Relaxed structures from a DFT study of interstitial O in a stack of amorphous Al2O3 between W(110) electrodes

They can include metastable forms and reference structures, such as a clean host or a free molecule. Learned potentials proposed many of the starting structures, and made any amorphous part.

A periodic cell (Al66O100W80), relaxed in r2SCAN:
246
Lattice="10.3903 0 0 -0.9665 10.9352 0 0.3801 0.9624 27.1778" pbc="T T T"
W 4.608 2.23 0.004
W 6.955 4.433 0.034
W 2.117 0.176 0.093
W 1.934 2.973 0.091
W 6.827 7.121 0.115
W 1.334 8.493 0.099
W 9.185 9.062 0.087
W 6.423 9.854 0.116
W 4.338 5.022 0.153
W 0.679 1.952 2.192
W 8.434 2.63 2.152
W 3.079 3.977 2.24
W 0.418 4.724 2.176
W 8.197 5.373 2.19
W 2.867 6.761 2.235
W 0.208 7.41 2.221
W 2.632 9.462 2.241
W 7.694 10.841 2.216
W 5.997 0.6 2.267
W 3.37 1.248 2.283
W 5.773 3.331 2.264
W 5.523 6.082 2.289
W 7.952 8.102 2.262
W 5.26 8.796 2.281
W -0.049 10.159 2.29
W 9.632 3.67 4.446
W 6.988 4.344 4.45
W 2.139 0.251 4.488
W 9.867 0.946 4.483
W 7.222 1.608 4.468
W 4.558 2.302 4.481
W 1.886 2.986 4.468
W 4.301 5.053 4.479
W 1.653 5.723 4.454
W 9.382 6.411 4.479
W 6.731 7.091 4.486
W 4.063 7.785 4.491
W 1.409 8.452 4.495
W 9.145 9.143 4.505
W 6.491 9.82 4.505
W 3.828 10.502 4.515
W 3.349 1.284 6.73
W 0.715 1.946 6.739
W 8.439 2.65 6.714
W 5.769 3.326 6.666
W 3.115 3.995 6.68
W 0.446 4.704 6.688
W 8.167 5.416 6.676
W 5.517 6.048 6.689
W 2.844 6.753 6.732
W 0.19 7.448 6.749
W 2.616 9.487 6.739
W 6.037 0.593 6.752
W 7.946 8.132 6.753
W 5.296 8.791 6.756
W -0.019 10.156 6.768
W 7.715 10.842 6.751
W 9.587 3.751 8.801
W 1.711 5.643 8.837
W 9.881 0.869 8.931
W 7.181 1.698 8.916
W 4.549 2.218 8.928
W 1.906 3.032 8.93
W 6.969 4.303 8.899
W 4.288 4.995 8.886
W 9.441 6.442 8.945
W 4.051 7.662 8.945
W 3.826 10.459 8.924
W 6.778 7.085 8.962
W 9.14 9.183 9.031
W 6.522 9.759 9.023
W 1.272 11.094 9.025
W 1.5 8.48 9.064
O 0.186 2.501 10.116
O 2.919 1.831 10.32
O 0.793 6.851 10.289
O 8.245 0.563 10.374
O 5.041 9.982 10.459
Al 5.67 3.477 11.119
Al 5.277 6.431 11.129
Al 8.105 4.964 11.174
Al 7.807 7.718 11.286
O 8.592 9.296 11.289
Al 6.119 0.467 11.609
Al 2.148 7.067 11.589
Al 1.996 10.079 11.638
Al 0.12 2.768 11.846
O 6.365 5.009 12.104
O 3.713 6.114 12.117
O 8.762 6.46 12.142
Al 8.041 10.766 12.128
Al 3.037 1.885 12.197
O 6.331 2.167 12.192
O 9.415 4.084 12.169
O 1.757 3.204 12.301
O 4.209 3.356 12.341
O 3.474 11.135 12.371
O 1.001 11.365 12.425
O 9.915 1.293 12.498
O 6.222 7.49 12.554
O 1.63 8.563 12.616
O 6.354 10.468 12.649
O 1.334 5.847 12.661
Al 2.767 4.646 12.825
Al 10.039 5.553 12.97
Al 5.93 9.002 13.497
Al 0.759 0.541 13.746
Al 5.352 2.626 13.691
Al 6.157 5.837 13.675
O 8.847 10.281 13.872
O 4.291 9.294 14.115
O 3.675 1.735 14.236
Al 0.92 8.544 14.287
Al 3.738 11.064 14.407
O 6.11 1.228 14.585
O 0.867 2.194 14.577
O 5.637 4.178 14.582
O 2.91 4.359 14.586
O 9.964 5.101 14.676
O 4.899 6.625 14.754
O 0.908 10.249 14.829
O 8.196 3.085 14.905
O 7.462 5.992 14.902
O 9.737 7.846 14.921
O 6.929 8.612 14.903
Al 9.929 3.335 15.055
Al 3.846 7.977 15.25
Al 8.567 9.22 15.229
O 2.122 7.719 15.278
Al 2.565 2.667 15.371
Al 7.47 1.564 15.747
Al 7.068 4.272 15.815
Al 4.161 4.96 15.826
Al 9.138 6.316 15.806
Al 6.305 7.242 15.998
O 3.374 10.593 16.194
O 9.228 1.298 16.411
Al 1.6 10.51 16.492
O 2.008 1.256 16.672
O 3.582 3.419 16.715
O 0.352 3.451 16.69
O 4.915 8.345 16.654
O 6.195 10.965 16.721
O 6.607 2.793 16.76
O 5.86 5.467 16.777
O 3.27 6.154 16.905
O 8.78 9.681 16.924
O 8.367 4.935 17.052
Al 1.718 7.207 17.05
O 7.734 7.305 17.142
Al 0.382 1.737 17.174
O 0.166 6.231 17.152
Al 4.807 10.036 17.215
O 1.3 9.004 17.343
Al 9.965 4.622 17.728
Al 7.741 11.059 17.744
Al 6.967 5.804 18.203
Al 8.504 8.518 18.318
Al 6.458 2.574 18.448
Al 3.424 3.119 18.428
Al 3.805 6.375 18.642
O 10.336 0.905 18.694
O 2.369 7.396 18.816
O 7.784 1.477 18.889
O 4.787 2.031 18.888
O 5.524 6.756 19.026
O 7.381 9.749 18.986
O 4.672 10.258 18.982
O 6.692 4.231 19.149
O 1.815 10.78 19.147
O 1.932 2.605 19.235
O 9.813 3.741 19.212
O 3.591 4.699 19.248
Al 1.438 8.92 19.197
O -0.32 8.345 19.323
O 7.995 6.974 19.6
Al 1.392 0.945 19.78
Al 3.542 11.386 19.75
Al 8.969 2.119 20.107
Al 6.306 10.474 20.254
Al 0.804 3.77 20.417
Al 9.608 7.062 20.446
Al 6.363 7.273 20.477
Al 6.609 4.139 20.915
O 0.165 5.566 20.882
Al 3.668 4.732 21.043
O 1.906 8.832 21.032
O 6.092 0.75 21.103
O 10.494 2.277 21.082
O 3.804 6.447 21.228
O 6.145 8.857 21.23
O 7.703 11.48 21.178
O 3.665 0.796 21.31
O 7.781 2.93 21.267
O 0.144 10.931 21.273
O 4.98 3.574 21.409
O 2.23 3.87 21.549
O 6.706 5.822 21.505
Al 1.683 10.377 21.909
Al 2.818 7.639 22.022
Al 4.835 1.879 22.142
O 9.508 7.491 22.167
Al 10.338 0.909 22.359
Al 7.489 1.377 22.368
Al 0.018 5.911 22.675
O 3.917 8.834 22.797
O 1.631 6.789 23.12
Al 5.789 9.049 23.063
Al 2.159 3.27 23.246
Al 7.289 6.041 23.161
O 6.154 2.11 23.342
O 8.776 5.116 23.315
O 1.26 1.702 23.435
O 6.421 10.68 23.407
O 9.007 1.865 23.473
O 7.229 7.832 23.491
Al 8.945 8.517 23.547
O 9.067 10.298 23.496
O 3.668 2.081 23.63
O 0.681 4.461 23.636
O 1.897 10.277 23.665
O 3.191 4.601 23.979
O 5.855 5.686 24.095
Al 9.418 3.606 24.249
Al 3.447 9.52 24.427
Al 7.771 11.082 24.504
Al 1.915 5.717 24.576
Al 1.423 11.79 24.565
Al 5.14 1.966 24.812
O 5.127 8.665 24.816
O 9.673 7.647 24.897
Al 4.631 4.698 25.043
O 4.042 11.11 25.073
Al 5.816 7.093 25.268
O 10.48 3.154 25.65
O 8.278 4.109 25.806
O 2.783 8.545 25.822
O 8.45 1.277 25.905
O 7.856 9.743 25.861
W 9.838 7.289 26.735
W 10.393 1.789 27.109
W 9.987 4.621 27.099
W 2.046 6.613 27.092
W 7.541 2.636 27.159
W 4.478 8.689 27.168
W 4.204 11.402 27.158

A periodic cell (Al66O100W80), relaxed in r2SCAN:
246
Lattice="10.3903 0 0 -0.9665 10.9352 0 0.3801 0.9624 27.1778" pbc="T T T"
W 4.647 2.243 0.007
W 2.175 0.269 0.14
W 1.913 3.005 0.077
W 6.829 7.105 0.107
W 1.325 8.549 0.104
W 6.369 9.819 0.11
W 4.375 5.022 0.161
W 0.73 1.998 2.243
W 8.467 2.648 2.171
W 0.45 4.744 2.186
W 8.216 5.371 2.176
W 2.879 6.77 2.24
W 0.211 7.436 2.204
W 7.968 8.106 2.238
W 7.717 10.86 2.183
W 6.025 0.61 2.26
W 3.398 1.275 2.293
W 5.813 3.331 2.255
W 3.123 4.006 2.256
W 5.553 6.081 2.28
W 5.267 8.801 2.279
W 2.646 9.472 2.254
W -0.046 10.188 2.269
W 2.158 0.26 4.496
W 9.888 0.951 4.485
W 7.247 1.614 4.462
W 4.585 2.312 4.482
W 1.911 3.001 4.474
W 9.651 3.683 4.454
W 7.01 4.356 4.451
W 4.325 5.061 4.477
W 1.668 5.741 4.456
W 9.402 6.425 4.475
W 6.753 7.103 4.478
W 4.083 7.789 4.493
W 1.419 8.466 4.489
W 9.16 9.157 4.489
W 6.511 9.829 4.498
W 3.847 10.511 4.51
W 6.059 0.602 6.748
W 3.368 1.298 6.727
W 0.737 1.957 6.74
W 8.459 2.658 6.714
W 5.791 3.336 6.664
W 3.139 4.01 6.685
W 0.466 4.714 6.69
W 8.185 5.428 6.674
W 5.535 6.061 6.692
W 2.861 6.768 6.732
W 0.206 7.459 6.747
W 7.964 8.141 6.747
W 5.315 8.802 6.749
W 2.636 9.497 6.741
W 7.736 10.849 6.746
W -0.001 10.164 6.766
W 9.604 3.758 8.8
W 1.728 5.656 8.838
W 9.896 0.873 8.929
W 7.195 1.704 8.915
W 4.565 2.227 8.929
W 1.921 3.04 8.93
W 6.987 4.31 8.898
W 4.303 5.007 8.883
W 9.456 6.45 8.941
W 3.846 10.477 8.912
W 6.796 7.088 8.958
W 4.076 7.679 8.957
W 9.158 9.189 9.033
W 6.542 9.767 9.021
W 1.289 11.1 9.023
W 1.519 8.49 9.062
O 0.199 2.506 10.115
O 2.932 1.833 10.32
O 0.813 6.859 10.291
O 8.254 0.559 10.368
O 5.046 9.964 10.454
Al 5.683 3.473 11.118
Al 5.291 6.427 11.129
Al 8.116 4.962 11.176
Al 7.821 7.717 11.284
O 8.606 9.296 11.286
Al 6.124 0.46 11.6
Al 2.161 7.062 11.596
Al 2.001 10.072 11.638
Al 0.131 2.764 11.845
O 6.376 5.003 12.104
O 3.726 6.104 12.12
O 8.774 6.459 12.141
Al 8.05 10.762 12.129
Al 3.048 1.877 12.197
O 6.34 2.159 12.188
O 9.426 4.081 12.169
O 1.766 3.195 12.311
O 4.218 3.349 12.343
O 3.477 11.134 12.363
O 1.008 11.358 12.427
O 9.922 1.29 12.499
O 6.227 7.483 12.549
O 1.637 8.557 12.62
O 6.36 10.46 12.64
O 1.346 5.84 12.664
Al 2.779 4.636 12.832
Al 10.05 5.55 12.969
Al 5.932 8.995 13.489
Al 0.766 0.534 13.748
Al 5.362 2.616 13.689
Al 6.153 5.825 13.676
O 8.854 10.273 13.867
O 4.291 9.288 14.106
O 3.686 1.727 14.242
Al 0.92 8.54 14.29
Al 3.742 11.055 14.409
O 6.119 1.214 14.579
O 0.873 2.18 14.591
O 5.642 4.169 14.578
O 2.918 4.347 14.595
O 9.968 5.096 14.674
O 4.896 6.62 14.751
O 0.908 10.244 14.836
O 8.198 3.079 14.903
O 7.461 5.987 14.901
O 9.736 7.839 14.92
O 6.928 8.608 14.897
Al 9.931 3.331 15.049
Al 3.845 7.975 15.245
Al 8.565 9.213 15.224
O 2.121 7.716 15.282
Al 2.579 2.657 15.382
Al 7.473 1.552 15.743
Al 7.067 4.263 15.813
Al 4.159 4.955 15.84
Al 9.136 6.306 15.804
Al 6.302 7.237 15.991
O 3.377 10.576 16.192
O 9.226 1.276 16.387
Al 1.606 10.494 16.502
O 4.916 8.339 16.646
O 2.026 1.248 16.678
O 6.6 2.781 16.749
O 0.344 3.437 16.689
O 3.578 3.417 16.739
O 6.194 10.962 16.732
O 5.852 5.459 16.771
O 3.256 6.146 16.913
O 8.77 9.667 16.92
O 8.362 4.928 17.048
Al 0.381 1.712 17.131
Al 1.706 7.204 17.055
O 7.719 7.297 17.143
O 0.159 6.22 17.151
Al 4.81 10.025 17.218
O 1.283 8.991 17.352
Al 9.96 4.609 17.728
Al 7.749 11.057 17.75
Al 6.95 5.802 18.199
Al 8.495 8.509 18.312
Al 6.453 2.559 18.437
Al 3.422 3.109 18.456
O 10.372 0.871 18.649
Al 3.773 6.359 18.65
O 2.35 7.387 18.83
O 7.806 1.494 18.875
O 4.787 2.012 18.898
O 5.486 6.751 19.019
O 7.386 9.744 18.996
O 4.686 10.236 18.983
O 6.676 4.223 19.126
O 1.851 10.745 19.132
O 9.814 3.734 19.213
Al 1.422 8.898 19.223
O 1.945 2.58 19.29
O 3.537 4.697 19.279
O -0.34 8.32 19.322
O 7.961 6.96 19.594
Al 1.432 0.892 19.708
Al 3.567 11.357 19.78
Al 8.926 2.167 20.133
Al 6.302 10.459 20.257
Al 0.791 3.75 20.449
Al 9.576 7.037 20.441
Al 6.327 7.291 20.456
Al 6.558 4.143 20.887
O 0.131 5.545 20.897
O 10.413 2.327 21.137
Al 3.603 4.727 21.082
O 1.826 8.818 21.081
O 5.126 11.673 21.079
O 6.098 8.856 21.242
O 0.144 10.964 21.226
O 7.689 11.491 21.172
O 7.725 2.94 21.274
O 3.713 6.438 21.296
O 2.717 11.671 21.341
O 4.942 3.58 21.371
O 6.606 5.83 21.466
O 2.172 3.868 21.632
Al 1.639 10.387 21.97
Al 4.823 1.904 22.127
Al 2.719 7.62 22.091
O 9.43 7.453 22.154
Al 10.294 0.889 22.294
Al 7.458 1.334 22.388
Al -0.068 5.879 22.681
O 3.818 8.865 22.836
Al 7.149 6.036 23.12
Al 5.722 9.077 23.088
O 8.635 5.114 23.206
O 1.522 6.713 23.174
O 6.15 2.087 23.336
Al 2.182 3.141 23.307
O 1.229 1.617 23.447
O 9.025 10.232 23.371
O 6.446 10.662 23.407
O 8.981 1.878 23.474
O 3.724 2.211 23.526
O 7.14 7.801 23.513
Al 8.868 8.48 23.514
O 0.494 4.377 23.769
O 1.726 10.226 23.752
Al 9.21 3.622 24.068
O 3.022 4.565 24.108
O 5.725 5.679 24.066
Al 3.352 9.554 24.465
Al 7.841 11.089 24.542
Al 1.722 5.64 24.665
Al 5.047 1.956 24.759
O 5.071 8.676 24.838
Al 0.757 11.428 24.784
O 9.631 7.64 24.878
Al 4.525 4.703 25.062
O 4.005 11.118 25.097
Al 5.786 7.098 25.242
O 9.452 11.462 25.534
O 8.474 4.007 25.697
O 7.959 1.186 25.781
O 2.762 8.525 25.859
O 7.752 9.635 25.867
W 9.852 7.358 26.725
W 7.57 2.618 27.121
W 2.058 6.674 27.095
W 9.551 10.06 27.144
W 10.436 1.868 27.154
W 10.07 4.591 27.17
W 7.401 5.375 27.169
W 4.473 8.681 27.17
W 4.165 11.417 27.161

A periodic cell (Al66O100W80), relaxed in r2SCAN:
246
Lattice="10.3903 0 0 -0.9665 10.9352 0 0.3801 0.9624 27.1778" pbc="T T T"
W 9.975 0.798 0.031
W 4.122 7.711 0.029
W 2.104 0.201 0.068
W 1.892 2.963 0.072
W 6.787 7.15 0.103
W 1.354 8.494 0.097
W 9.204 9.02 0.092
W 6.458 9.859 0.121
W 4.337 4.982 0.188
W 8.211 5.373 2.143
W 0.715 1.954 2.222
W 8.448 2.64 2.173
W 0.442 4.723 2.189
W 2.888 6.764 2.242
W 0.227 7.413 2.224
W 2.645 9.472 2.24
W 7.721 10.846 2.236
W 6.02 0.598 2.27
W 3.391 1.252 2.271
W 5.797 3.318 2.272
W 3.106 3.973 2.263
W 5.56 6.064 2.289
W 7.973 8.104 2.255
W 5.281 8.8 2.286
W -0.019 10.163 2.292
W 9.644 3.673 4.449
W 2.159 0.25 4.493
W 9.888 0.946 4.496
W 7.242 1.605 4.47
W 4.577 2.296 4.483
W 1.909 2.987 4.476
W 7.009 4.343 4.453
W 4.321 5.049 4.478
W 1.667 5.725 4.462
W 9.401 6.414 4.477
W 6.751 7.086 4.481
W 4.083 7.782 4.491
W 1.429 8.452 4.497
W 9.166 9.144 4.508
W 6.513 9.816 4.509
W 3.846 10.503 4.513
W 3.368 1.285 6.733
W 0.734 1.948 6.744
W 8.457 2.648 6.72
W 5.788 3.327 6.666
W 3.136 3.996 6.683
W 0.464 4.705 6.69
W 8.185 5.416 6.677
W 5.536 6.051 6.69
W 2.863 6.753 6.734
W 2.633 9.484 6.741
W 6.055 0.593 6.756
W 0.206 7.445 6.751
W 7.965 8.133 6.753
W 5.316 8.793 6.755
W 0.001 10.156 6.772
W 7.733 10.841 6.757
W 9.599 3.751 8.806
W 1.726 5.643 8.84
W 9.899 0.867 8.935
W 7.198 1.699 8.919
W 4.562 2.216 8.933
W 1.919 3.031 8.934
W 6.986 4.303 8.898
W 4.305 4.99 8.886
W 9.457 6.445 8.946
W 4.064 7.66 8.946
W 3.838 10.454 8.926
W 6.791 7.084 8.96
W 9.154 9.182 9.034
W 6.534 9.754 9.024
W 1.287 11.091 9.03
W 1.517 8.477 9.069
O 0.199 2.503 10.12
O 2.928 1.832 10.324
O 0.805 6.846 10.293
O 8.263 0.567 10.373
O 5.055 9.986 10.461
Al 5.67 3.482 11.118
Al 5.28 6.432 11.128
Al 8.11 4.97 11.177
Al 7.811 7.72 11.288
O 8.591 9.3 11.287
Al 6.117 0.475 11.607
Al 2.153 7.07 11.596
Al 1.994 10.081 11.639
Al 0.124 2.772 11.848
O 6.368 5.013 12.104
O 3.716 6.117 12.121
O 8.765 6.465 12.147
Al 8.041 10.773 12.123
Al 3.039 1.888 12.201
O 6.332 2.175 12.191
O 9.419 4.089 12.17
O 1.759 3.206 12.311
O 4.209 3.361 12.344
O 3.473 11.142 12.371
O 1.001 11.368 12.428
O 9.914 1.299 12.502
O 6.222 7.494 12.55
O 1.629 8.566 12.619
O 6.354 10.476 12.647
O 1.337 5.851 12.668
Al 2.77 4.649 12.831
Al 10.041 5.557 12.974
Al 5.928 9.007 13.49
Al 0.757 0.543 13.746
Al 5.351 2.632 13.69
Al 6.149 5.838 13.676
O 8.847 10.281 13.865
O 4.287 9.298 14.106
O 3.672 1.74 14.235
Al 0.915 8.544 14.288
Al 3.735 11.068 14.399
O 6.106 1.232 14.581
O 0.864 2.192 14.588
O 5.633 4.182 14.581
O 2.908 4.363 14.593
O 9.959 5.102 14.679
O 4.892 6.63 14.753
O 0.901 10.251 14.83
O 8.188 3.091 14.906
O 7.455 5.996 14.903
O 9.731 7.845 14.92
O 6.923 8.615 14.898
Al 9.922 3.337 15.057
Al 3.841 7.985 15.242
Al 8.561 9.22 15.22
O 2.118 7.716 15.276
Al 2.565 2.671 15.373
Al 7.462 1.569 15.743
Al 7.058 4.276 15.815
Al 4.152 4.967 15.84
Al 9.128 6.316 15.806
Al 6.295 7.247 15.995
O 3.369 10.596 16.184
O 9.22 1.302 16.401
Al 1.597 10.508 16.488
O 4.908 8.354 16.646
O 2.011 1.257 16.681
O 3.568 3.422 16.725
O 0.342 3.451 16.695
O 6.191 10.972 16.717
O 6.596 2.795 16.758
O 5.847 5.468 16.773
O 3.259 6.153 16.922
O 8.772 9.682 16.913
Al 1.709 7.204 17.049
O 8.351 4.938 17.055
O 7.717 7.307 17.144
Al 0.375 1.731 17.156
O 0.153 6.229 17.153
Al 4.801 10.044 17.203
O 1.296 9.003 17.339
Al 9.948 4.62 17.729
Al 7.741 11.064 17.737
Al 6.941 5.809 18.205
Al 8.49 8.524 18.307
Al 6.434 2.578 18.446
Al 3.396 3.112 18.436
O 10.342 0.89 18.672
Al 3.772 6.368 18.673
O 2.337 7.389 18.822
O 7.768 1.486 18.893
O 4.764 2.033 18.891
O 5.495 6.758 19.022
O 7.376 9.76 18.977
O 4.668 10.276 18.967
O 6.656 4.235 19.149
O 1.818 10.761 19.147
O 9.787 3.734 19.211
Al 1.422 8.909 19.197
O 1.915 2.593 19.274
O 3.536 4.688 19.263
O -0.337 8.345 19.305
O 7.974 6.981 19.602
Al 1.397 0.911 19.742
Al 3.542 11.389 19.764
Al 8.915 2.16 20.129
Al 6.275 10.492 20.216
Al 0.768 3.763 20.432
Al 9.596 7.063 20.432
Al 6.341 7.303 20.462
Al 6.539 4.166 20.917
O 0.133 5.552 20.886
O 1.856 8.816 21.048
O 6.052 0.761 21.086
O 10.414 2.322 21.131
Al 3.596 4.724 21.059
O 3.715 6.438 21.212
O 6.068 8.896 21.175
O 7.663 11.501 21.179
O 3.635 0.785 21.313
O 7.711 2.952 21.277
O 0.121 10.96 21.262
O 4.914 3.579 21.415
O 6.62 5.848 21.49
O 2.16 3.874 21.609
Al 1.651 10.368 21.912
Al 4.771 1.891 22.149
O 9.56 7.528 22.134
Al 2.758 7.617 22.05
Al 10.29 0.915 22.339
Al 7.42 1.373 22.356
Al -0.031 5.925 22.673
O 3.878 8.812 22.799
Al 5.778 9.058 23.025
O 1.588 6.705 23.149
O 8.667 5.177 23.213
Al 7.172 6.114 23.164
O 6.096 2.115 23.336
Al 2.081 3.235 23.293
O 7.242 7.906 23.302
O 6.388 10.704 23.403
O 1.182 1.68 23.479
O 8.932 1.911 23.467
Al 8.946 8.542 23.492
O 9.032 10.332 23.474
O 3.607 2.065 23.634
O 0.516 4.382 23.743
O 1.872 10.26 23.668
O 5.678 5.714 24.006
Al 9.208 3.66 24.056
O 3.047 4.551 24.075
Al 3.457 9.511 24.43
Al 7.743 11.08 24.504
Al 1.372 11.753 24.575
Al 1.789 5.683 24.665
Al 5.093 1.959 24.815
O 9.777 7.744 24.832
O 5.165 8.65 24.773
Al 4.542 4.694 25.052
O 4.035 11.102 25.068
Al 5.693 7.038 25.261
O 8.524 4.021 25.708
O 7.47 6.763 25.687
O 2.828 8.545 25.836
O 8.626 1.307 25.927
O 7.852 9.753 25.852
W 9.918 7.328 26.664
W 7.6 2.641 27.144
W 2.046 6.638 27.102
W 5.033 3.188 27.175
W 10.093 4.571 27.156
W 7.369 5.339 27.155
W 4.237 11.402 27.154

A periodic cell (Al66O100W80), relaxed in r2SCAN:
246
Lattice="10.3903 0 0 -0.9665 10.9352 0 0.3801 0.9624 27.1778" pbc="T T T"
W 9.985 1.036 0.005
W 4.647 2.315 0.006
W 1.887 3.087 0.032
W 9.524 3.848 0.029
W 4.052 7.779 0.021
W 9.135 9.251 0.035
W 3.747 10.512 0.014
W 2.152 0.266 0.1
W 6.936 4.512 0.093
W 6.778 7.222 0.127
W 1.292 8.609 0.071
W 6.427 9.913 0.125
W 4.281 5.082 0.16
W 6.007 0.69 2.234
W 0.689 2.052 2.206
W 8.427 2.737 2.194
W 0.421 4.823 2.19
W 8.179 5.476 2.231
W 2.855 6.849 2.246
W 0.198 7.514 2.209
W 2.621 9.545 2.25
W 7.686 10.945 2.215
W 3.356 1.347 2.275
W 5.777 3.403 2.266
W 3.086 4.074 2.271
W 5.525 6.161 2.297
W 7.958 8.196 2.25
W 5.264 8.878 2.279
W -0.049 10.258 2.286
W 2.137 0.33 4.49
W 9.867 1.021 4.494
W 7.221 1.683 4.469
W 4.567 2.369 4.481
W 1.889 3.066 4.48
W 9.631 3.743 4.458
W 6.983 4.423 4.47
W 4.303 5.123 4.48
W 1.645 5.806 4.467
W 9.383 6.488 4.487
W 6.724 7.176 4.494
W 4.063 7.856 4.499
W 1.401 8.528 4.498
W 9.145 9.219 4.509
W 6.491 9.901 4.498
W 3.83 10.574 4.509
W 6.041 0.657 6.748
W 3.351 1.355 6.73
W 0.719 2.014 6.749
W 8.44 2.716 6.721
W 5.769 3.393 6.674
W 3.119 4.068 6.685
W 0.45 4.773 6.695
W 8.17 5.483 6.683
W 5.515 6.12 6.704
W 2.848 6.824 6.74
W 2.62 9.555 6.743
W 0.193 7.517 6.759
W 7.948 8.201 6.753
W 5.298 8.86 6.76
W -0.016 10.225 6.774
W 7.717 10.909 6.752
W 9.59 3.81 8.809
W 1.714 5.705 8.842
W 9.872 0.92 8.937
W 7.175 1.743 8.918
W 4.545 2.273 8.926
W 1.905 3.089 8.937
W 6.967 4.359 8.907
W 4.286 5.061 8.895
W 3.83 10.534 8.91
W 9.447 6.496 8.953
W 6.79 7.132 8.964
W 4.071 7.738 8.984
W 9.14 9.241 9.045
W 6.529 9.814 9.017
W 1.267 11.142 9.03
W 1.506 8.537 9.069
O 0.187 2.548 10.119
O 2.914 1.868 10.32
O 0.797 6.903 10.3
O 8.207 0.577 10.392
O 5.012 9.951 10.442
Al 5.684 3.477 11.122
Al 5.298 6.432 11.13
Al 8.127 4.972 11.18
Al 7.836 7.729 11.285
O 8.623 9.309 11.295
Al 6.139 0.446 11.594
Al 2.171 7.061 11.585
Al 2.016 10.068 11.635
Al 0.129 2.771 11.852
O 6.394 4.99 12.107
O 3.735 6.103 12.129
O 8.783 6.466 12.149
Al 8.049 10.767 12.131
Al 3.043 1.885 12.194
O 6.339 2.149 12.181
O 9.424 4.085 12.183
O 1.763 3.2 12.323
O 4.221 3.345 12.345
O 3.493 11.113 12.369
O 1.021 11.356 12.425
O 9.932 1.288 12.497
O 6.241 7.47 12.557
O 1.657 8.552 12.62
O 6.364 10.441 12.64
O 1.351 5.844 12.663
Al 2.784 4.64 12.835
Al 10.056 5.552 12.978
Al 5.95 8.978 13.498
Al 0.777 0.519 13.743
Al 5.367 2.598 13.684
Al 6.173 5.811 13.675
O 8.855 10.271 13.874
O 4.31 9.265 14.111
O 3.695 1.712 14.237
Al 0.942 8.512 14.285
Al 3.755 11.036 14.393
O 6.13 1.197 14.572
O 0.89 2.16 14.592
O 5.656 4.147 14.577
O 2.927 4.334 14.596
O 9.987 5.078 14.681
O 4.917 6.593 14.756
O 0.918 10.217 14.829
O 8.221 3.053 14.904
O 7.481 5.959 14.904
O 9.756 7.815 14.915
O 6.949 8.582 14.904
Al 9.952 3.313 15.052
Al 3.865 7.948 15.241
Al 8.588 9.193 15.221
O 2.142 7.686 15.281
Al 2.588 2.638 15.375
Al 7.488 1.527 15.735
Al 7.085 4.235 15.807
Al 4.18 4.926 15.835
Al 9.153 6.285 15.811
Al 6.322 7.209 15.997
O 3.387 10.553 16.182
O 9.243 1.245 16.394
Al 1.616 10.466 16.488
O 4.931 8.306 16.649
O 2.031 1.213 16.687
O 6.615 2.755 16.743
O 0.363 3.409 16.695
O 3.593 3.383 16.727
O 6.207 10.924 16.707
O 5.875 5.426 16.772
O 3.282 6.109 16.916
O 8.806 9.637 16.92
O 8.379 4.891 17.058
Al 1.735 7.166 17.05
O 7.751 7.261 17.144
Al 0.392 1.687 17.152
O 0.179 6.193 17.156
Al 4.819 9.997 17.201
O 1.31 8.962 17.349
Al 9.981 4.58 17.734
Al 7.753 11.013 17.731
Al 6.98 5.749 18.198
Al 8.528 8.469 18.31
Al 6.468 2.527 18.43
Al 3.43 3.065 18.439
O 10.362 0.861 18.683
Al 3.804 6.317 18.656
O 2.375 7.346 18.824
O 7.811 1.448 18.85
O 4.801 1.982 18.884
O 5.527 6.687 19.028
O 7.395 9.692 18.965
O 4.693 10.201 18.967
O 6.688 4.179 19.145
O 9.841 3.699 19.219
Al 1.447 8.862 19.205
O 1.855 10.712 19.165
O 1.954 2.541 19.279
O 3.567 4.645 19.269
O -0.313 8.279 19.337
O 8.006 6.899 19.604
Al 1.431 0.864 19.744
Al 3.597 11.344 19.779
Al 8.973 2.07 20.094
Al 6.305 10.387 20.223
Al 0.813 3.695 20.448
Al 9.613 6.992 20.465
Al 6.379 7.196 20.468
Al 6.588 4.079 20.909
O 0.166 5.495 20.931
O 5.111 11.618 21.045
O 10.45 2.249 21.13
Al 3.635 4.677 21.067
O 1.877 8.765 21.051
O 7.69 11.415 21.126
O 7.762 2.867 21.248
O 3.775 6.389 21.244
O 6.135 8.778 21.198
O 0.148 10.884 21.249
O 3.663 0.757 21.326
O 4.957 3.53 21.415
O 6.709 5.756 21.514
O 2.219 3.801 21.609
Al 1.683 10.328 21.903
Al 2.794 7.579 22.04
Al 4.778 1.862 22.174
O 9.489 7.406 22.195
Al 10.325 0.819 22.34
Al 7.442 1.29 22.291
Al 0.023 5.846 22.719
O 3.896 8.782 22.782
Al 5.767 8.977 23.02
Al 7.296 5.999 23.165
O 1.614 6.706 23.154
O 6.144 2.062 23.293
Al 2.167 3.206 23.327
O 6.374 10.613 23.298
O 1.239 1.618 23.447
O 8.989 1.772 23.425
O 8.756 5.014 23.35
O 7.225 7.788 23.478
Al 8.926 8.492 23.547
O 9.001 10.262 23.465
O 3.658 2.041 23.7
O 0.666 4.327 23.709
O 1.912 10.245 23.655
Al 9.464 3.449 24.022
O 3.204 4.585 23.99
O 5.877 5.676 24.12
Al 3.477 9.513 24.419
Al 7.644 11.064 24.474
Al 1.963 5.705 24.642
Al 1.434 11.733 24.571
Al 5.251 1.93 24.835
O 5.134 8.648 24.78
O 9.666 7.678 24.912
Al 4.657 4.693 25.044
O 4.066 11.093 25.086
Al 5.833 7.105 25.286
O 7.698 1.178 25.655
O 9.379 3.274 25.787
O 2.765 8.607 25.828
O 7.845 9.798 25.834
O 1.65 2.536 25.907
W 9.768 7.402 26.773
W 7.595 2.692 27.067
W 2.04 6.712 27.094
